Relaxed structures from a DFT study of Y on Sn's site in SnO2 (P42/mnm)

They can include metastable forms and reference structures, such as a clean host or a free molecule. Learned potentials proposed many of the starting structures, and made any amorphous part.

A periodic cell (O80Sn39Y, charge +1, net moment 2 μB), relaxed in HSE06:
120
Lattice="9.5091 -4.7546 -6.3757 -4.7546 -9.5091 6.3757 -9.5091 4.7546 -6.3757" pbc="T T T"
O 1.015 -1.002 -11.384
O 1.421 -3.227 -9.564
O -1.535 -1.483 -9.564
Y 0.253 -0.248 -9.564
O -3.257 1.436 -9.564
O -3.866 -5.673 -7.962
O 3.87 -3.857 -7.981
O -0.907 -3.826 -7.96
Sn -2.396 -2.416 -7.976
O -3.824 -0.944 -7.967
O -5.626 0.908 -7.982
Sn 2.436 -2.429 -7.933
O 1.014 -1.002 -7.744
O -3.341 -8.022 -6.355
O -1.461 -6.191 -6.379
O 3.301 -6.218 -6.376
Sn 0.02 -4.755 -6.373
Sn 4.766 -4.782 -6.37
Sn -4.77 -4.742 -6.37
O -3.297 -3.304 -6.368
O 6.214 -3.303 -6.356
O -6.208 -1.464 -6.375
O -1.463 -1.425 -6.394
Sn -4.743 -0.027 -6.382
O -7.985 1.393 -6.407
O -3.294 1.452 -6.396
O 1.524 -3.361 -6.344
Sn 0.074 -0.068 -6.268
O -5.701 -8.56 -4.878
O -0.939 -8.578 -4.774
O 3.81 -8.595 -4.79
Sn 7.113 -7.171 -4.776
Sn -2.36 -7.084 -4.773
Sn 2.367 -7.134 -4.781
Sn -7.228 -7.036 -4.781
O -3.843 -5.658 -4.786
O 0.917 -5.689 -4.78
O 5.685 -5.699 -4.785
O -5.701 -3.841 -4.773
O -0.889 -3.806 -4.789
O 3.883 -3.847 -4.77
Sn -7.138 -2.371 -4.78
Sn -2.36 -2.381 -4.785
Sn 2.428 -2.406 -4.769
O -8.576 -0.904 -4.774
O -3.812 -0.933 -4.791
O -5.639 0.897 -4.771
Sn -7.073 2.326 -4.819
O 0.968 -0.954 -4.71
O -1.52 -10.924 -3.188
Sn -0.006 -9.511 -3.188
Sn 4.72 -9.515 -3.188
O 1.45 -8.063 -3.188
O 6.183 -8.101 -3.188
O -3.292 -7.951 -3.188
O -6.197 -6.241 -3.188
O -1.434 -6.154 -3.188
O 3.301 -6.224 -3.188
Sn 4.775 -4.794 -3.188
Sn -9.575 -4.677 -3.188
Sn -4.748 -4.742 -3.188
Sn 0.026 -4.737 -3.188
O -8.086 -3.268 -3.188
O -3.291 -3.293 -3.188
O 1.512 -3.334 -3.188
O -6.198 -1.464 -3.188
O -10.977 -1.437 -3.188
O -1.451 -1.449 -3.188
Sn -9.508 0.011 -3.188
Sn -4.719 -0.04 -3.188
O -3.289 1.44 -3.188
O 0.968 -0.954 -1.666
Sn 2.371 -11.894 -1.59
O 0.908 -10.438 -1.592
O -0.939 -8.578 -1.602
O 3.81 -8.595 -1.586
Sn -2.36 -7.084 -1.603
Sn 2.367 -7.134 -1.595
Sn -7.228 -7.036 -1.595
O -3.843 -5.658 -1.59
O 0.917 -5.689 -1.596
O -8.618 -5.603 -1.613
O -10.48 -3.809 -1.574
O -5.701 -3.842 -1.603
O -0.889 -3.806 -1.588
Sn -7.138 -2.371 -1.596
Sn -2.36 -2.381 -1.591
Sn 2.428 -2.406 -1.607
Sn -11.915 -2.344 -1.59
O -8.576 -0.904 -1.602
O -3.812 -0.933 -1.585
O -5.701 -8.56 -1.498
Sn 0.074 -0.068 -0.108
O -1.385 -11.007 0.027
O 3.282 -10.966 0.015
Sn -0.022 -9.48 -0.012
O -3.341 -8.022 -0.021
O 1.44 -8.043 0.003
O -10.894 -6.252 -0.028
O -6.227 -6.211 -0.016
O -1.461 -6.191 0.003
Sn 0.02 -4.755 -0.003
Sn -9.531 -4.726 0.012
Sn -4.77 -4.742 -0.006
O -8.07 -3.288 -0.004
O -3.297 -3.304 -0.008
O -1.463 -1.425 0.017
O 0.891 -10.357 1.613
O -5.668 -8.595 1.599
O -0.971 -8.564 1.574
Sn -7.138 -7.139 1.589
Sn -2.406 -7.098 1.589
O -8.601 -5.684 1.591
O -3.866 -5.673 1.586
O -0.907 -3.826 1.584
O -1.413 -10.975 3.188
Sn -4.755 -9.5 3.188
O -3.312 -8.033 3.188
O -6.224 -6.224 3.188
O -5.668 -8.595 4.776

A periodic cell (O80Sn39Y, net moment 1 μB), relaxed in HSE06:
120
Lattice="9.5091 -4.7546 -6.3757 -4.7546 -9.5091 6.3757 -9.5091 4.7546 -6.3757" pbc="T T T"
O 0.996 -0.989 -11.35
O 1.437 -3.259 -9.563
Y 0.112 -0.109 -9.625
O -1.548 -1.515 -9.542
O -3.265 1.434 -9.541
O -3.853 -5.674 -7.965
O -0.917 -3.84 -7.958
O 3.839 -3.849 -7.979
Sn -2.409 -2.427 -7.973
O -3.839 -0.945 -7.956
O -5.65 0.921 -7.979
Sn 2.403 -2.396 -7.946
O 0.978 -0.97 -7.808
O -3.292 -8.028 -6.376
O -1.447 -6.19 -6.374
O 3.303 -6.215 -6.377
Sn -4.777 -4.753 -6.374
Sn 0.018 -4.752 -6.371
Sn 4.762 -4.766 -6.377
O -3.304 -3.309 -6.363
O 6.175 -3.281 -6.388
O -6.213 -1.462 -6.374
O -1.467 -1.433 -6.389
Sn -4.761 -0.012 -6.38
O -7.993 1.399 -6.399
O -3.308 1.46 -6.389
O 1.501 -3.335 -6.348
Sn 0.086 -0.084 -6.272
O -5.701 -8.561 -4.887
O -0.93 -8.57 -4.771
O 3.811 -8.599 -4.79
Sn 7.114 -7.154 -4.779
Sn -7.12 -7.146 -4.794
Sn -2.37 -7.091 -4.776
Sn 2.376 -7.131 -4.78
O -3.843 -5.659 -4.786
O 0.934 -5.672 -4.779
O 5.671 -5.691 -4.785
O 3.864 -3.85 -4.767
O -5.689 -3.837 -4.77
O -0.895 -3.803 -4.786
Sn -7.134 -2.376 -4.779
Sn -2.37 -2.375 -4.781
Sn 2.426 -2.407 -4.765
O -8.579 -0.915 -4.774
O -3.827 -0.926 -4.789
O -5.662 0.907 -4.774
Sn -7.101 2.354 -4.807
O 0.968 -0.957 -4.701
O -1.488 -10.941 -3.187
Sn -0.008 -9.506 -3.188
Sn 4.727 -9.523 -3.191
O 1.452 -8.057 -3.19
O 6.174 -8.104 -3.195
O -3.245 -7.952 -3.166
O -6.193 -6.241 -3.166
O -1.421 -6.155 -3.193
O 3.301 -6.219 -3.185
Sn -4.75 -4.754 -3.183
Sn 4.773 -4.781 -3.18
Sn -9.54 -4.712 -3.202
Sn 0.025 -4.734 -3.187
O -8.07 -3.281 -3.189
O -3.295 -3.297 -3.187
O 1.493 -3.314 -3.178
O -6.203 -1.462 -3.188
O -1.455 -1.452 -3.187
O -10.97 -1.444 -3.191
Sn -9.508 0.01 -3.187
Sn -4.741 -0.021 -3.188
O -3.301 1.447 -3.198
Sn 2.361 -11.887 -1.598
O 0.913 -10.435 -1.606
O -0.909 -8.582 -1.58
O 3.819 -8.587 -1.594
Sn -2.333 -7.093 -1.597
Sn 2.369 -7.135 -1.594
Sn -7.237 -7.03 -1.592
O -3.828 -5.662 -1.585
O 0.919 -5.688 -1.591
O -8.618 -5.603 -1.599
O -10.45 -3.81 -1.594
O -5.697 -3.842 -1.598
O -0.9 -3.821 -1.588
Sn -11.897 -2.355 -1.589
Sn -7.135 -2.372 -1.594
Sn -2.367 -2.383 -1.589
Sn 2.396 -2.374 -1.592
O -8.577 -0.91 -1.599
O -3.828 -0.931 -1.594
O 0.933 -0.922 -1.607
O -5.727 -8.537 -1.438
O -1.405 -10.996 0.025
O 3.263 -10.934 -0.016
Sn 0.017 -9.52 0.003
O 1.456 -8.056 0.006
O -3.325 -8.034 -0.015
O -10.9 -6.242 -0.019
O -6.227 -6.207 -0.012
O -1.452 -6.195 0.012
Sn -4.762 -4.75 -0.003
Sn -9.537 -4.718 0.013
Sn 0.018 -4.749 0.001
O -8.067 -3.284 0
O -3.308 -3.307 -0.003
O -1.469 -1.462 -0.002
O 0.936 -10.423 1.617
O -5.662 -8.605 1.604
O -0.941 -8.581 1.574
Sn -7.135 -7.143 1.587
Sn -2.393 -7.118 1.592
O -8.594 -5.674 1.588
O -3.86 -5.689 1.586
O -0.914 -3.832 1.588
O -1.426 -10.97 3.195
Sn -4.754 -9.504 3.211
O -3.302 -8.043 3.188
O -6.225 -6.22 3.179
O -5.687 -8.576 4.764
Sn -4.761 -9.496 6.344

A periodic cell (O80Sn39Y, charge -1), relaxed in HSE06:
120
Lattice="9.5091 -4.7546 -6.3757 -4.7546 -9.5091 6.3757 -9.5091 4.7546 -6.3757" pbc="T T T"
O 0.965 -0.965 -11.3
O 1.442 -3.278 -9.564
O -1.549 -1.542 -9.564
Y 0 0 -9.564
O -3.282 1.441 -9.564
O -3.847 -5.689 -7.966
O -0.924 -3.845 -7.961
O 3.818 -3.841 -7.978
Sn -2.405 -2.406 -7.97
Sn 2.378 -2.373 -7.953
O -3.852 -0.934 -7.958
O -5.672 0.917 -7.981
O 0.965 -0.965 -7.828
O -3.281 -8.04 -6.382
O -1.441 -6.197 -6.382
O 3.297 -6.212 -6.379
Sn -4.77 -4.76 -6.378
Sn 4.744 -4.751 -6.378
Sn 0.014 -4.749 -6.375
O -3.314 -3.312 -6.37
O 1.494 -3.337 -6.355
O 6.161 -3.272 -6.395
O -6.212 -1.458 -6.374
O -1.474 -1.469 -6.371
Sn -4.765 0.004 -6.375
Sn 0 0 -6.35
O -8.015 1.418 -6.398
O -3.348 1.482 -6.357
O -5.72 -8.544 -4.925
O -0.904 -8.574 -4.794
O 3.821 -8.589 -4.783
Sn 7.104 -7.161 -4.782
Sn -7.133 -7.135 -4.799
Sn -2.35 -7.102 -4.782
Sn 2.377 -7.132 -4.781
O -3.831 -5.664 -4.791
O 0.932 -5.675 -4.782
O 5.658 -5.689 -4.794
O -5.684 -3.835 -4.776
O -0.908 -3.82 -4.786
O 3.838 -3.837 -4.771
Sn -7.132 -2.377 -4.781
Sn -2.379 -2.379 -4.784
Sn 2.39 -2.374 -4.78
O -8.581 -0.919 -4.776
O -3.842 -0.925 -4.781
O 0.929 -0.925 -4.76
O -5.691 0.913 -4.774
Sn -7.131 2.381 -4.799
O -1.474 -10.95 -3.188
Sn -0.014 -9.5 -3.188
Sn 4.734 -9.528 -3.188
O 1.453 -8.051 -3.188
O 6.167 -8.103 -3.188
O -3.207 -7.966 -3.188
O -6.197 -6.231 -3.188
O -1.414 -6.16 -3.188
O 3.3 -6.212 -3.188
Sn -4.755 -4.765 -3.188
Sn 4.768 -4.764 -3.188
Sn -9.505 -4.75 -3.188
Sn 0.02 -4.735 -3.188
O -8.056 -3.293 -3.188
O -3.301 -3.302 -3.188
O 1.472 -3.295 -3.188
O -10.964 -1.452 -3.188
O -6.209 -1.461 -3.188
O -1.463 -1.456 -3.188
Sn -9.509 0.011 -3.188
Sn -4.76 -0.005 -3.188
Sn 0 0 -3.188
O -3.315 1.455 -3.188
Sn 2.363 -11.889 -1.597
O 0.916 -10.426 -1.606
O -0.904 -8.574 -1.582
O 3.821 -8.589 -1.594
Sn -7.133 -7.135 -1.578
Sn -2.35 -7.102 -1.595
Sn 2.377 -7.132 -1.596
O -8.573 -5.668 -1.602
O -3.831 -5.664 -1.586
O 0.932 -5.675 -1.594
O -10.422 -3.829 -1.595
O -5.684 -3.835 -1.6
O -0.908 -3.82 -1.591
Sn -11.885 -2.375 -1.593
Sn -7.132 -2.377 -1.595
Sn -2.379 -2.379 -1.593
Sn 2.39 -2.374 -1.597
O -8.581 -0.919 -1.6
O -3.842 -0.925 -1.595
O 0.929 -0.925 -1.616
O -5.72 -8.544 -1.452
O -1.407 -10.991 0.019
O 3.259 -10.926 -0.022
Sn 0.01 -9.513 0.001
O 1.457 -8.051 0.002
O -3.281 -8.04 0.005
O -10.916 -6.236 -0.02
O -6.25 -6.172 0.021
O -1.441 -6.197 0.006
Sn -9.499 -4.758 -0.002
Sn -4.77 -4.76 0.001
Sn 0.014 -4.749 -0.002
O -8.052 -3.297 -0.003
O -3.314 -3.312 -0.006
O -1.474 -1.469 -0.006
Sn 0 0 -0.026
O 0.936 -10.422 1.602
O -5.684 -8.584 1.615
O -0.913 -8.584 1.594
Sn -7.146 -7.135 1.596
Sn -2.376 -7.129 1.592
O -8.593 -5.671 1.605
O -3.847 -5.689 1.59
O -0.924 -3.845 1.585
O -1.441 -10.964 3.187
O -3.293 -8.053 3.187
O -6.227 -6.213 3.187
O -5.684 -8.584 4.759

A periodic cell (O80Sn39Y, charge +1, net moment 2 μB), relaxed in DD-r2SCAN (24.3% exact exchange):
120
Lattice="9.4416 -4.7208 -6.343 -4.7208 -9.4416 6.343 -9.4416 4.7208 -6.343" pbc="T T T"
O 1.017 -1.005 -11.344
O 1.406 -3.2 -9.514
O -1.524 -1.47 -9.514
Y 0.278 -0.273 -9.514
O -3.235 1.423 -9.514
O -3.836 -5.636 -7.921
O -0.9 -3.799 -7.918
O 3.846 -3.833 -7.941
Sn -2.377 -2.401 -7.934
Sn 2.425 -2.419 -7.889
O -3.794 -0.942 -7.925
O -5.586 0.9 -7.941
O 1.017 -1.005 -7.685
O -1.452 -1.414 -6.36
O -7.924 1.374 -6.376
O -3.27 1.436 -6.364
O -3.321 -7.967 -6.323
O 3.281 -6.174 -6.343
O -1.447 -6.147 -6.346
Sn 4.735 -4.75 -6.336
Sn -4.736 -4.711 -6.337
Sn 0.021 -4.725 -6.34
O -3.274 -3.285 -6.335
O 1.517 -3.347 -6.309
O 6.172 -3.284 -6.321
O -6.16 -1.454 -6.342
Sn -4.706 -0.029 -6.349
Sn 0.073 -0.068 -6.232
O -5.658 -8.504 -4.843
O -0.935 -8.518 -4.75
O 3.781 -8.534 -4.765
Sn 2.352 -7.086 -4.756
Sn 7.064 -7.122 -4.751
Sn -7.175 -6.989 -4.754
O 0.912 -5.654 -4.755
O 5.648 -5.662 -4.76
O -3.813 -5.621 -4.761
O -0.882 -3.78 -4.764
Sn -7.086 -2.356 -4.755
Sn -2.341 -2.368 -4.76
O -3.781 -0.932 -4.768
Sn -7.017 2.302 -4.796
Sn -2.344 -7.036 -4.748
O -5.662 -3.815 -4.748
O 3.856 -3.821 -4.745
Sn 2.413 -2.392 -4.743
O 0.965 -0.952 -4.683
O -8.51 -0.9 -4.747
O -5.596 0.888 -4.744
O -1.514 -10.843 -3.171
Sn -0.006 -9.444 -3.171
Sn 4.687 -9.45 -3.171
O 1.438 -8.01 -3.171
O 6.139 -8.047 -3.171
O -3.273 -7.895 -3.171
O -6.151 -6.196 -3.171
O 3.281 -6.181 -3.171
O -1.422 -6.111 -3.171
Sn 4.744 -4.762 -3.171
Sn -4.714 -4.712 -3.171
Sn 0.027 -4.706 -3.171
Sn -9.507 -4.645 -3.171
O -3.268 -3.274 -3.171
O 1.501 -3.315 -3.171
O -8.03 -3.247 -3.171
O -6.149 -1.455 -3.171
O -10.896 -1.426 -3.171
O -1.438 -1.439 -3.171
Sn -9.44 0.01 -3.171
Sn -4.679 -0.046 -3.171
O -3.265 1.425 -3.171
O 0.965 -0.952 -1.659
Sn 2.354 -11.811 -1.581
O 0.903 -10.369 -1.584
O -0.935 -8.518 -1.592
O 3.781 -8.534 -1.578
Sn 2.352 -7.086 -1.586
Sn -7.175 -6.989 -1.588
Sn -2.344 -7.036 -1.594
O 0.912 -5.654 -1.588
O -8.553 -5.565 -1.605
O -3.813 -5.621 -1.581
O -10.407 -3.783 -1.565
O -5.662 -3.815 -1.595
O -0.882 -3.78 -1.579
Sn -7.086 -2.356 -1.587
Sn -2.341 -2.368 -1.582
Sn 2.413 -2.392 -1.599
Sn -11.83 -2.329 -1.581
O -8.51 -0.9 -1.595
O -3.781 -0.932 -1.575
O -5.658 -8.504 -1.499
Sn 0.073 -0.068 -0.11
O -1.367 -10.933 0.03
O 3.263 -10.89 0.017
Sn -0.021 -9.414 -0.011
O -3.321 -7.967 -0.02
O 1.428 -7.989 0.004
O -10.809 -6.213 -0.029
O -6.179 -6.169 -0.016
O -1.447 -6.147 0.004
Sn -9.462 -4.694 0.011
Sn -4.736 -4.711 -0.005
Sn 0.021 -4.725 -0.003
O -8.013 -3.268 -0.003
O -3.274 -3.285 -0.008
O -1.452 -1.414 0.017
O 0.888 -10.285 1.606
O -5.63 -8.533 1.592
O -0.966 -8.503 1.566
Sn -7.088 -7.09 1.581
Sn -2.388 -7.05 1.582
O -8.539 -5.648 1.585
O -3.836 -5.636 1.579
O -0.9 -3.799 1.576
O -1.4 -10.898 3.172
Sn -4.72 -9.435 3.172
O -3.29 -7.98 3.172
O -6.178 -6.179 3.172
O -5.63 -8.533 4.751

A periodic cell (O80Sn39Y, net moment 1 μB), relaxed in DD-r2SCAN (24.3% exact exchange):
120
Lattice="9.4416 -4.7208 -6.343 -4.7208 -9.4416 6.343 -9.4416 4.7208 -6.343" pbc="T T T"
O 0.997 -0.99 -11.308
Y 0.125 -0.124 -9.578
O 1.424 -3.236 -9.514
O -1.54 -1.505 -9.492
O -3.245 1.422 -9.491
O -3.824 -5.636 -7.925
O -0.911 -3.812 -7.916
O 3.813 -3.823 -7.939
Sn -2.392 -2.412 -7.93
Sn 2.391 -2.384 -7.905
O -3.81 -0.942 -7.915
O -5.611 0.914 -7.939
O 0.977 -0.97 -7.757
O 6.13 -3.261 -6.355
O -1.455 -1.421 -6.357
O -7.934 1.381 -6.368
O -3.286 1.446 -6.358
O -3.271 -7.973 -6.344
O 3.282 -6.17 -6.345
O -1.435 -6.145 -6.341
Sn -4.744 -4.72 -6.341
Sn 0.019 -4.72 -6.338
Sn 4.73 -4.735 -6.344
O -3.282 -3.289 -6.329
O 1.491 -3.317 -6.315
O -6.166 -1.451 -6.341
Sn -4.726 -0.013 -6.348
Sn 0.087 -0.085 -6.237
O -5.661 -8.501 -4.863
O 3.782 -8.537 -4.766
Sn -7.069 -7.096 -4.768
Sn 2.36 -7.081 -4.756
Sn 7.064 -7.105 -4.755
Sn -2.354 -7.041 -4.752
O 5.633 -5.655 -4.761
O -3.814 -5.621 -4.762
O 0.929 -5.636 -4.754
O -0.889 -3.776 -4.762
Sn -7.082 -2.36 -4.755
Sn -2.353 -2.361 -4.757
O -3.796 -0.923 -4.766
Sn -7.045 2.331 -4.784
O -0.926 -8.508 -4.747
O -5.65 -3.809 -4.745
O 3.837 -3.824 -4.743
Sn 2.41 -2.392 -4.74
O 0.964 -0.954 -4.674
O -8.515 -0.911 -4.749
O -5.62 0.899 -4.749
O -1.478 -10.862 -3.171
Sn 4.692 -9.457 -3.174
Sn -0.008 -9.438 -3.171
O 1.441 -8.003 -3.174
O 6.129 -8.05 -3.179
O 3.28 -6.174 -3.168
O -1.409 -6.111 -3.177
Sn -9.473 -4.678 -3.186
Sn -4.716 -4.723 -3.167
Sn 0.026 -4.702 -3.17
Sn 4.74 -4.748 -3.164
O -8.015 -3.259 -3.172
O -3.273 -3.278 -3.171
O 1.482 -3.294 -3.161
O -6.156 -1.452 -3.171
O -10.891 -1.432 -3.176
O -1.443 -1.442 -3.171
Sn -9.44 0.01 -3.171
Sn -4.703 -0.025 -3.171
O -3.279 1.434 -3.182
O -3.224 -7.893 -3.148
O -6.148 -6.194 -3.148
Sn 2.344 -11.804 -1.589
O 0.908 -10.364 -1.599
O -0.904 -8.52 -1.571
O 3.791 -8.525 -1.585
Sn 2.353 -7.086 -1.586
Sn -7.188 -6.979 -1.585
Sn -2.316 -7.042 -1.587
O 0.914 -5.652 -1.583
O -8.556 -5.562 -1.592
O -3.799 -5.624 -1.576
O -10.379 -3.781 -1.586
O -5.658 -3.814 -1.59
O -0.894 -3.793 -1.58
Sn -7.084 -2.357 -1.586
Sn -2.35 -2.369 -1.582
Sn 2.38 -2.358 -1.584
Sn -11.813 -2.338 -1.582
O -8.513 -0.906 -1.592
O -3.797 -0.929 -1.585
O 0.929 -0.919 -1.6
O -5.687 -8.478 -1.433
O -1.39 -10.92 0.026
O 3.241 -10.855 -0.016
Sn 0.018 -9.454 0.003
O -3.305 -7.979 -0.014
O 1.444 -8.002 0.006
O -10.816 -6.2 -0.02
O -6.181 -6.163 -0.013
O -1.439 -6.15 0.013
Sn -9.47 -4.684 0.013
Sn -4.73 -4.718 -0.003
Sn 0.019 -4.718 0.001
O -8.011 -3.263 0
O -3.286 -3.288 -0.003
O -1.456 -1.451 -0.003
O 0.932 -10.351 1.61
O -5.624 -8.542 1.595
O -0.937 -8.52 1.565
Sn -7.084 -7.093 1.579
Sn -2.376 -7.068 1.584
O -3.831 -5.651 1.578
O -8.531 -5.636 1.581
O -0.908 -3.803 1.579
O -1.413 -10.891 3.179
Sn -4.72 -9.438 3.195
O -3.28 -7.988 3.171
O -6.18 -6.175 3.163
O -5.649 -8.514 4.739
Sn -4.729 -9.429 6.309

A periodic cell (O80Sn39Y, charge -1), relaxed in DD-r2SCAN (24.3% exact exchange):
120
Lattice="9.4416 -4.7208 -6.343 -4.7208 -9.4416 6.343 -9.4416 4.7208 -6.343" pbc="T T T"
O 0.962 -0.962 -11.248
O 1.431 -3.257 -9.514
O -1.54 -1.533 -9.514
Y 0 0 -9.514
O -3.261 1.429 -9.514
O -3.819 -5.651 -7.925
O -0.919 -3.816 -7.919
O 3.79 -3.814 -7.937
Sn -2.388 -2.39 -7.928
Sn 2.364 -2.359 -7.912
O -3.823 -0.931 -7.916
O -5.632 0.912 -7.94
O 0.962 -0.962 -7.78
O 6.113 -3.25 -6.362
O -7.958 1.404 -6.364
O -3.26 -7.985 -6.349
O -1.429 -6.151 -6.35
O 3.275 -6.166 -6.345
Sn -4.736 -4.726 -6.344
Sn 0.015 -4.716 -6.341
Sn 4.71 -4.718 -6.344
O -3.292 -3.291 -6.336
O 1.484 -3.317 -6.321
O -1.462 -1.457 -6.336
O -6.167 -1.446 -6.34
Sn -4.731 0.003 -6.342
Sn 0 0 -6.315
O -3.328 1.471 -6.324
O -5.684 -8.48 -4.906
O -0.899 -8.511 -4.77
O 3.793 -8.526 -4.757
Sn -7.085 -7.082 -4.774
Sn -2.333 -7.051 -4.758
Sn 2.36 -7.081 -4.756
Sn 7.053 -7.111 -4.758
O 5.619 -5.652 -4.77
O -3.802 -5.625 -4.766
O 0.927 -5.637 -4.757
O -5.645 -3.806 -4.751
O -0.903 -3.791 -4.761
Sn -7.082 -2.36 -4.756
Sn -2.362 -2.363 -4.758
Sn 2.374 -2.357 -4.755
O -8.518 -0.914 -4.751
O -3.812 -0.921 -4.757
Sn -7.078 2.362 -4.774
O 3.809 -3.809 -4.745
O 0.925 -0.921 -4.735
O -5.652 0.907 -4.748
O -1.461 -10.871 -3.171
Sn 4.699 -9.461 -3.171
Sn -0.015 -9.431 -3.171
O 1.441 -7.996 -3.171
O 6.122 -8.048 -3.171
O -3.182 -7.908 -3.171
O -6.152 -6.184 -3.171
O 3.279 -6.167 -3.171
O -1.402 -6.114 -3.171
Sn -9.439 -4.714 -3.171
Sn -4.721 -4.732 -3.171
Sn 0.021 -4.701 -3.171
Sn 4.735 -4.732 -3.171
O -8.001 -3.271 -3.171
O -3.279 -3.282 -3.171
O 1.461 -3.274 -3.171
O -10.884 -1.439 -3.171
O -6.162 -1.449 -3.171
O -1.45 -1.444 -3.171
Sn -9.443 0.011 -3.171
Sn -4.724 -0.007 -3.171
Sn 0 0 -3.171
O -3.293 1.442 -3.171
Sn 2.346 -11.805 -1.588
O 0.911 -10.353 -1.597
O -0.899 -8.511 -1.573
O 3.793 -8.526 -1.585
Sn -7.085 -7.082 -1.569
Sn -2.333 -7.051 -1.585
Sn 2.36 -7.081 -1.587
O -8.512 -5.627 -1.594
O -3.802 -5.625 -1.576
O 0.927 -5.637 -1.585
O -10.351 -3.8 -1.586
O -5.645 -3.806 -1.592
O -0.903 -3.791 -1.582
Sn -11.801 -2.358 -1.584
Sn -7.082 -2.36 -1.587
Sn -2.362 -2.363 -1.584
Sn 2.374 -2.357 -1.588
O -8.518 -0.914 -1.592
O -3.812 -0.921 -1.586
O 0.925 -0.921 -1.608
O -5.684 -8.48 -1.437
O -1.393 -10.913 0.019
O 3.236 -10.845 -0.021
Sn 0.01 -9.445 0.001
O -3.26 -7.985 0.007
O 1.445 -7.996 0.003
O -10.835 -6.192 -0.019
O -1.429 -6.151 0.007
O -6.205 -6.125 0.022
Sn -9.432 -4.724 -0.001
Sn -4.736 -4.726 0.002
Sn 0.015 -4.716 -0.001
O -7.996 -3.275 -0.002
O -3.293 -3.291 -0.007
O -1.462 -1.457 -0.006
Sn 0 0 -0.027
O 0.93 -10.348 1.595
O -5.646 -8.521 1.608
O -0.909 -8.52 1.586
Sn -7.096 -7.084 1.588
Sn -2.359 -7.078 1.585
O -3.819 -5.651 1.582
O -8.531 -5.633 1.598
O -0.919 -3.816 1.577
O -1.428 -10.884 3.172
O -3.271 -7.997 3.172
O -6.182 -6.168 3.172
O -5.646 -8.521 4.735

A periodic cell (O80Sn39Y, charge -1), relaxed in r2SCAN:
120
Lattice="9.5192 -4.7596 -6.4013 -4.7596 -9.5192 6.4013 -9.5192 4.7596 -6.4013" pbc="T T T"
O 0.966 -0.966 -11.344
O 1.441 -3.281 -9.602
O -1.55 -1.543 -9.602
Y 0 0 -9.602
O -3.284 1.44 -9.602
O -3.851 -5.697 -7.998
O -0.926 -3.848 -7.992
O 3.821 -3.845 -8.01
Sn -2.408 -2.409 -8.002
Sn 2.381 -2.377 -7.985
O -3.854 -0.937 -7.989
O -5.678 0.919 -8.014
O 0.966 -0.966 -7.859
O -3.286 -8.05 -6.406
O -1.442 -6.202 -6.408
O 3.301 -6.218 -6.404
Sn -4.775 -4.765 -6.403
Sn 0.015 -4.754 -6.4
Sn 4.748 -4.756 -6.403
O -3.318 -3.317 -6.395
O 1.497 -3.343 -6.379
O 6.165 -3.276 -6.42
O -6.218 -1.459 -6.399
O -1.474 -1.469 -6.396
Sn -4.771 0.004 -6.4
Sn 0 0 -6.375
O -8.022 1.416 -6.423
O -3.354 1.484 -6.382
O -5.726 -8.553 -4.943
O -0.906 -8.582 -4.813
O 3.825 -8.597 -4.801
Sn 7.111 -7.169 -4.8
Sn -7.141 -7.143 -4.818
Sn -2.352 -7.11 -4.8
Sn 2.379 -7.139 -4.799
O -3.835 -5.672 -4.81
O 0.934 -5.682 -4.801
O 5.665 -5.697 -4.813
O -5.691 -3.839 -4.795
O -0.909 -3.822 -4.805
O 3.841 -3.841 -4.789
Sn -7.14 -2.38 -4.8
Sn -2.381 -2.382 -4.803
Sn 2.394 -2.377 -4.799
O -8.589 -0.921 -4.795
O -3.845 -0.927 -4.8
O 0.931 -0.927 -4.779
O -5.699 0.914 -4.792
Sn -7.138 2.383 -4.818
O -1.476 -10.959 -3.201
Sn -0.015 -9.509 -3.2
Sn 4.738 -9.539 -3.2
O 1.454 -8.061 -3.2
O 6.174 -8.114 -3.2
O -3.21 -7.977 -3.2
O -6.201 -6.238 -3.2
O -1.415 -6.165 -3.2
O 3.305 -6.218 -3.201
Sn -9.515 -4.754 -3.2
Sn -4.76 -4.771 -3.2
Sn 4.774 -4.77 -3.2
Sn 0.021 -4.739 -3.2
O -8.065 -3.297 -3.2
O -3.305 -3.307 -3.2
O 1.473 -3.3 -3.2
O -10.975 -1.452 -3.2
O -6.214 -1.462 -3.201
O -1.463 -1.457 -3.201
Sn -9.52 0.011 -3.2
Sn -4.764 -0.006 -3.2
Sn 0 0 -3.2
O -3.319 1.455 -3.2
Sn 2.365 -11.902 -1.602
O 0.918 -10.438 -1.612
O -0.906 -8.582 -1.588
O 3.825 -8.597 -1.6
Sn -7.141 -7.143 -1.583
Sn -2.352 -7.11 -1.6
Sn 2.379 -7.139 -1.602
O -8.581 -5.674 -1.609
O -3.835 -5.672 -1.591
O 0.934 -5.682 -1.6
O -10.435 -3.832 -1.601
O -5.691 -3.839 -1.606
O -0.909 -3.822 -1.597
Sn -11.898 -2.378 -1.598
Sn -7.14 -2.38 -1.601
Sn -2.381 -2.382 -1.598
Sn 2.394 -2.377 -1.602
O -8.589 -0.921 -1.606
O -3.845 -0.927 -1.6
O 0.931 -0.927 -1.622
O -5.726 -8.553 -1.458
O -1.406 -11.003 0.019
O 3.262 -10.936 -0.021
Sn 0.01 -9.523 0.002
O -3.286 -8.05 0.005
O 1.457 -8.061 0.003
O -10.925 -6.243 -0.019
O -6.257 -6.176 0.022
O -1.442 -6.202 0.007
Sn -9.509 -4.763 -0.001
Sn -4.775 -4.765 0.002
Sn 0.015 -4.754 -0.001
O -8.062 -3.301 -0.002
O -3.318 -3.317 -0.006
O -1.474 -1.469 -0.005
Sn 0 0 -0.026
O 0.938 -10.433 1.61
O -5.691 -8.592 1.622
O -0.915 -8.592 1.601
Sn -7.154 -7.143 1.603
Sn -2.379 -7.137 1.599
O -8.602 -5.678 1.613
O -3.851 -5.697 1.597
O -0.926 -3.848 1.591
O -1.441 -10.974 3.201
O -3.297 -8.063 3.201
O -6.234 -6.219 3.201
O -5.691 -8.592 4.78
